Relaxed crystal structures

Yb2O2S (P-3m1), relaxed in r2SCAN:
{"group": "P-3m1", "cell": {"a": 3.726, "c": 6.475}, "sites": [["Yb", "2d", "1/3", "2/3", 0.2821], ["O", "2d", "1/3", "2/3", 0.6296], ["S", "1a", 0, 0, 0]]}

Yb2O3 (P-3m1), relaxed in r2SCAN:
{"group": "P-3m1", "cell": {"a": 3.593, "c": 5.712}, "sites": [["Yb", "2d", "1/3", "2/3", 0.2473], ["O", "2d", "1/3", "2/3", 0.6475], ["O", "1a", 0, 0, 0]]}

Yb2O2Se (P-3m1), relaxed in r2SCAN:
{"group": "P-3m1", "cell": {"a": 3.748, "c": 6.832}, "sites": [["Yb", "2d", "1/3", "2/3", 0.2958], ["O", "2d", "1/3", "2/3", 0.6255], ["Se", "1a", 0, 0, 0]]}

Yb2CH2 (P-3m1), relaxed in r2SCAN:
{"group": "P-3m1", "cell": {"a": 3.57, "c": 5.957}, "sites": [["Yb", "2d", "1/3", "2/3", 0.231], ["H", "2d", "1/3", "2/3", 0.6122], ["C", "1a", 0, 0, 0]]}

Yb2CCl2 (P-3m1), relaxed in r2SCAN:
{"group": "P-3m1", "cell": {"a": 3.626, "c": 9.492}, "sites": [["Yb", "2d", "1/3", "2/3", 0.1451], ["Cl", "2d", "1/3", "2/3", 0.6749], ["C", "1a", 0, 0, 0]]}
